Relaxed structures: amorphous Fe56B35P9

A learned potential made each cell by melting and quenching, and DFT then relaxed it at 0 K.

A cell of the glass, with its volume free (35 B, 56 Fe and 9 P atoms), relaxed in r2SCAN:
100
Lattice="9.9105 0 0 0 9.9105 0 0 0 9.9105" pbc="T T T"
P 7.252 7.258 0.235
Fe 5.161 8.209 0.188
Fe 7.373 9.59 0.177
Fe 8.916 1.613 0.251
B 9.641 9.295 0.511
Fe 4.645 3.091 0.648
Fe 5.553 5.748 0.556
P 3.399 6.94 0.994
Fe 1.006 7.513 1.038
Fe 1.157 0.93 1.08
P 3.441 1.091 1.394
Fe 6.795 1.972 1.378
B 0.27 2.757 1.69
Fe 8.523 4.009 1.688
Fe 1.132 5.009 1.723
B 6.894 8.377 1.893
Fe 2.402 2.987 1.993
P 6.227 4.116 2.019
Fe 5.346 0.015 2.19
B 7.446 0.113 2.205
Fe 3.86 4.892 2.337
P 9.467 6.505 2.362
Fe 9.091 8.798 2.389
Fe 7.307 6.278 2.471
Fe 5.09 7.327 2.457
Fe 8.902 1.431 2.961
B 1.052 1.78 3.03
Fe 2.482 6.725 2.962
B 0.829 7.919 3.281
B 6.845 1.281 3.376
Fe 4.886 2.448 3.393
Fe 0.234 3.514 3.597
B 2.051 4.564 3.587
B 8.726 5.031 3.623
Fe 0.851 0.019 3.917
Fe 5.581 4.994 3.92
Fe 7.053 8.729 4.03
Fe 7.55 3.371 4.072
B 4.175 6.589 4.104
B 5.594 0.53 4.214
Fe 0.551 5.899 4.249
B 5.988 6.952 4.3
Fe 4.491 8.71 4.388
Fe 2.407 2.543 4.61
P 2.879 0.276 4.715
Fe 2.128 8.015 4.923
Fe 9.438 7.955 5.021
Fe 7.662 5.977 5.165
B 1.239 4.214 5.276
B 9.335 4.416 5.288
Fe 2.898 5.491 5.277
P 9.145 0.214 5.355
Fe 7.184 1.209 5.408
B 6.4 4.429 5.702
B 5.247 5.845 5.722
B 5.919 9.569 5.676
Fe 4.576 1.282 5.838
B 3.979 7.211 5.759
Fe 4.486 3.799 5.941
B 1.099 6.649 6.021
B 6.208 2.784 6.228
Fe 5.942 7.721 6.291
B 2.433 3.791 6.46
Fe 8.015 3.708 6.613
P 8.018 7.881 6.734
Fe 1.835 1.028 6.8
B 2.56 7.079 6.799
Fe 3.565 9 6.798
B 3.365 2.471 7.001
Fe 0.506 3.278 6.998
Fe 9.364 6.013 7.003
Fe 0.777 8.598 7.117
B 7.185 2.003 7.444
Fe 8.823 0.796 7.518
Fe 4.3 6.095 7.521
Fe 1.729 5.383 7.749
Fe 6.962 5.78 7.783
Fe 6.198 9.766 7.767
B 3.9 0.96 7.862
Fe 5.27 2.415 8.015
B 5.075 7.875 8.059
B 8.824 2.708 8.283
B 8.851 4.463 8.281
B 0.55 1.794 8.546
P 5.002 4.416 8.683
Fe 8.851 8.141 8.742
B 4.239 9.249 8.664
B 0.598 6.944 8.772
B 0.248 0.156 8.943
Fe 2.788 7.566 8.856
Fe 2.651 2.553 9.004
Fe 2.396 0.15 9.054
B 6.867 1.497 9.134
B 0.961 8.578 9.271
Fe 7.227 3.655 9.406
Fe 0.462 3.627 9.657
B 1.203 5.681 9.734
Fe 4.952 0.804 9.791
Fe 9 5.757 9.844
Fe 3.051 4.87 9.865

A cell of the glass, with its volume free (35 B, 56 Fe and 9 P atoms), relaxed in r2SCAN:
100
Lattice="9.8225 0 0 0 9.8225 0 0 0 9.8225" pbc="T T T"
P 8.574 1.164 0.019
Fe 6.162 0.693 0.146
B 9.372 4.215 0.09
Fe 1.253 1.291 0.232
Fe 3.27 6.209 0.231
Fe 2.016 8.62 0.289
B 1.092 3.336 0.406
B 1.166 6.686 0.499
P 4.144 9.161 0.625
Fe 3.286 3.659 0.686
Fe 7.808 5.321 1.027
P 7.065 7.491 1.163
P 6.093 3.717 1.462
Fe 9.062 2.781 1.552
Fe 4.57 1.59 1.732
Fe 0.909 4.982 1.728
Fe 9.44 7.25 1.727
Fe 7.977 9.555 1.678
P 0.558 9.307 1.807
Fe 5.329 5.961 1.878
Fe 1.687 2.573 2.308
Fe 5.452 8.677 2.345
Fe 2.693 0.241 2.396
B 6.342 0.748 2.392
Fe 2.404 7.426 2.355
P 3.135 5.27 2.58
B 8.81 5.451 2.789
B 7.686 1.495 3.11
Fe 4.56 3.662 3.053
B 9.802 4.05 3.331
Fe 7.441 7.017 3.316
Fe 9.628 0.821 3.36
B 3.411 2.062 3.417
B 4.388 7.195 3.364
Fe 7.317 4.208 3.464
B 8.717 2.699 3.693
P 9.022 8.5 3.927
Fe 0.407 6.221 4.005
Fe 2.003 4.053 4.148
Fe 5.151 1.128 4.179
B 0.532 2.575 4.17
Fe 7.123 9.577 4.221
Fe 1.374 8.596 4.299
Fe 5.338 5.744 4.44
B 5.718 7.839 4.359
Fe 3.803 8.885 4.459
Fe 2.03 1.258 4.584
B 8.312 5.7 4.644
Fe 2.914 6.461 4.588
P 5.731 3.488 4.946
Fe 7.474 2.147 5.28
Fe 3.76 2.71 5.456
Fe 9.435 4.012 5.572
B 3.315 4.844 5.569
B 5.623 9.058 5.607
B 1.378 5.34 5.675
B 1.327 7.072 5.688
Fe 9.795 0.338 5.782
B 0.877 2.377 5.919
Fe 7.162 7.365 5.867
B 2.242 9.611 5.919
B 2.808 7.972 6.049
B 6.326 0.702 6.117
Fe 7.096 4.888 6.058
Fe 9.307 6.49 6.381
Fe 4.81 7.226 6.392
Fe 4.147 0.486 6.545
B 9.1 2.136 6.531
Fe 2.107 3.776 6.881
Fe 4.723 4.48 6.941
B 7.843 3.13 7.236
B 0.547 4.959 7.236
Fe 2.567 6.199 7.206
Fe 1.136 8.436 7.238
Fe 1.978 1.325 7.262
P 8.693 8.645 7.288
B 3.654 2.525 7.56
Fe 7.873 0.989 7.656
Fe 5.698 2.184 7.735
Fe 6.139 9.159 7.74
B 6.187 5.988 7.818
B 6.62 4.204 7.898
Fe 8.582 4.964 8.172
B 4.432 6.161 8.22
Fe 3.506 8.291 8.244
Fe 0.06 2.835 8.328
B 3.36 4.595 8.519
B 1.724 9.786 8.601
B 1.671 7.098 8.747
B 2.254 2.91 8.814
Fe 7.866 7.079 8.753
Fe 1.346 4.973 9.04
Fe 3.611 1.142 9.168
Fe 5.341 4.666 9.373
Fe 5.473 7.511 9.447
Fe 9.54 8.948 9.373
Fe 7.356 3.064 9.475
B 7.407 8.948 9.5
B 5.169 2.574 9.782
B 9.479 6.003 9.788

A cell of the glass, with its volume free (35 B, 56 Fe and 9 P atoms), relaxed in r2SCAN:
100
Lattice="9.8585 0 0 0 9.8585 0 0 0 9.8585" pbc="T T T"
Fe 1.333 8.979 0.021
Fe 4.563 6.66 0.167
B 8.753 6.446 0.293
B 6.877 7.153 0.33
B 7.377 0.7 0.407
Fe 2.884 1.827 0.421
B 8.693 4.661 0.618
Fe 5.123 3.793 0.709
Fe 8.369 8.582 0.726
Fe 0.42 3.128 0.787
B 0.922 1.019 0.893
Fe 3.96 9.284 1.095
B 5.886 0.192 1.248
Fe 0.634 5.537 1.235
B 4.673 1.502 1.423
B 9.851 7.457 1.401
B 5.991 5.813 1.522
B 6.989 4.327 1.591
B 2.119 0.033 1.714
Fe 8.965 1.447 1.724
Fe 6.483 2.165 1.98
B 8.38 3.413 1.984
Fe 2.046 7.579 1.99
Fe 5.955 7.92 1.954
P 1.936 3.978 2.311
Fe 3.808 5.568 2.261
B 3.388 0.979 2.456
B 4.03 7.83 2.537
Fe 0.279 9.277 2.521
Fe 7.489 9.841 2.681
Fe 3.948 2.974 2.798
B 5.558 4.438 2.763
Fe 1.484 1.668 2.917
Fe 8.445 7.629 3.092
Fe 5.13 0.028 3.314
B 7.908 1.99 3.458
Fe 9.739 3.482 3.569
B 9.382 1.106 3.704
Fe 7.305 3.963 3.724
Fe 1.087 5.773 3.747
Fe 6.188 6.321 3.696
B 1.075 7.879 3.837
Fe 2.748 9.281 3.784
B 6.612 8.375 3.86
B 3.575 1.409 4.155
P 8.561 5.72 4.289
Fe 3.403 6.924 4.31
Fe 5.865 2.111 4.473
Fe 2.199 3.529 4.546
Fe 4.425 4.668 4.709
B 0.701 1.956 4.866
Fe 7.136 0.124 5.043
Fe 0.453 9.6 4.993
B 3.953 2.682 5.253
Fe 8.572 2.049 5.442
Fe 5.128 8.447 5.406
B 8.513 4.109 5.495
B 2.436 5.398 5.491
B 5.126 6.487 5.58
B 6.95 3.258 5.739
Fe 1.524 7.322 5.736
Fe 7.344 7.512 5.72
Fe 2.386 1.327 5.924
Fe 6.69 5.209 5.886
P 3.068 8.94 6.036
Fe 4.748 0.819 6.169
Fe 0.516 3.527 6.411
B 0.416 1.294 6.514
Fe 9.205 5.796 6.476
P 9.483 7.954 6.529
B 4.676 5.234 6.653
Fe 5.257 3.267 6.827
B 1.401 5.565 6.88
Fe 2.857 3.998 7.029
Fe 8.611 9.83 7.012
P 6.329 9.17 7.24
Fe 6.879 1.635 7.312
B 9.059 1.994 7.506
Fe 7.952 3.8 7.533
Fe 1.35 9.398 7.511
B 7.455 5.756 7.607
Fe 5.594 6.878 7.661
P 3.589 1.96 7.917
Fe 1.407 2.124 8.349
Fe 0.662 7.06 8.3
Fe 7.987 7.461 8.412
P 4.652 4.844 8.539
B 6.155 3.468 8.653
Fe 0.771 4.744 8.654
B 9.481 8.864 8.673
B 9.422 3.076 8.792
B 7.797 9.565 8.815
P 3.87 8.484 8.861
Fe 9.346 0.942 9.286
Fe 5.39 1.537 9.316
Fe 6.031 8.895 9.436
Fe 6.975 5.288 9.566
Fe 7.664 2.857 9.848
Fe 2.803 4.248 9.846
P 2.256 6.562 9.78

A cell of the glass, with its volume free (35 B, 56 Fe and 9 P atoms), relaxed in r2SCAN:
100
Lattice="9.8563 0 0 0 9.8563 0 0 0 9.8563" pbc="T T T"
Fe 4.352 3.865 0.089
Fe 0.863 6.427 0.093
B 2.531 8.098 0.15
Fe 8.94 1.161 0.198
P 1.068 9.472 0.364
B 4.8 1.903 0.529
Fe 9.159 3.802 0.563
Fe 3.539 6.344 0.57
Fe 1.872 4.105 0.751
B 6.421 1.255 0.909
B 7.182 4.056 1.143
Fe 8.889 8.73 1.133
Fe 5.906 7.872 1.353
B 3.708 8.269 1.411
B 7.742 2.348 1.537
Fe 7.868 6.182 1.454
Fe 4.689 0.243 1.696
Fe 5.623 5.244 1.681
B 3.561 4.74 1.847
B 2.2 5.805 2.028
Fe 1.607 7.781 2.082
Fe 3.4 2.364 2.199
Fe 5.805 2.793 2.177
Fe 0.307 5.489 2.296
Fe 7.333 0.278 2.441
B 0.429 3.537 2.418
B 9.329 7.232 2.435
Fe 9.428 1.58 2.537
Fe 1.845 0.35 2.581
B 7.599 7.939 2.852
Fe 8.245 3.969 2.975
Fe 4.059 6.585 3.002
B 3.423 8.681 3.033
B 1.388 2.329 3.085
B 6.314 6.635 3.104
B 4.382 4.188 3.188
Fe 2.269 4.243 3.467
P 5.465 0.98 3.641
Fe 9.523 8.835 3.626
Fe 5.656 8.59 3.729
B 0.437 6.833 3.92
Fe 6.038 4.745 4.086
Fe 8.193 6.165 4.069
B 8.634 0.692 4.178
Fe 7.238 2.139 4.226
B 0.353 5.03 4.23
B 2.524 2.166 4.306
B 7.664 8.983 4.355
Fe 3.507 0.257 4.518
Fe 4.477 2.752 4.543
B 3.908 8.006 4.575
Fe 1.8 8.28 4.674
B 3.172 6.497 4.843
Fe 0.906 0.912 4.9
B 7.592 3.956 5.084
P 9.232 2.474 5.261
Fe 5.413 6.68 5.399
B 6.137 3.162 5.62
Fe 1.431 6.011 5.635
Fe 1.449 3.565 5.741
Fe 3.747 4.742 5.742
Fe 9.2 7.597 5.784
P 6.401 8.862 5.866
Fe 5.62 1.097 6.037
Fe 9.076 4.774 6.001
Fe 8.432 0.113 6.132
B 7.566 6.336 6.124
Fe 3.012 1.785 6.337
B 2.18 9.699 6.364
B 0.56 9.152 6.453
B 4.761 3.05 6.709
Fe 3.344 7.553 6.651
Fe 7.754 2.509 6.765
Fe 6.482 4.771 6.764
B 2.527 5.507 7.282
P 3.96 9.741 7.268
Fe 0.562 1.202 7.448
P 0.711 7.041 7.459
Fe 6.312 7.353 7.602
B 6.681 1.093 7.725
Fe 2.888 3.439 8.004
Fe 4.522 5.736 8.031
Fe 8.563 6.234 7.992
B 8.318 0.983 8.131
P 8.412 4.009 8.149
Fe 0.744 4.688 8.101
B 5.351 3.742 8.194
Fe 1.806 8.767 8.242
Fe 4.816 1.673 8.34
Fe 9.132 8.823 8.363
B 2.808 6.998 8.617
B 2.619 5.242 8.995
Fe 4.453 8.385 9.106
P 0.883 2.618 9.2
Fe 6.937 2.59 9.305
Fe 6.721 5.052 9.266
Fe 6.835 9.695 9.397
P 7.543 7.465 9.526
Fe 2.792 1.396 9.747
B 5.455 6.528 9.698
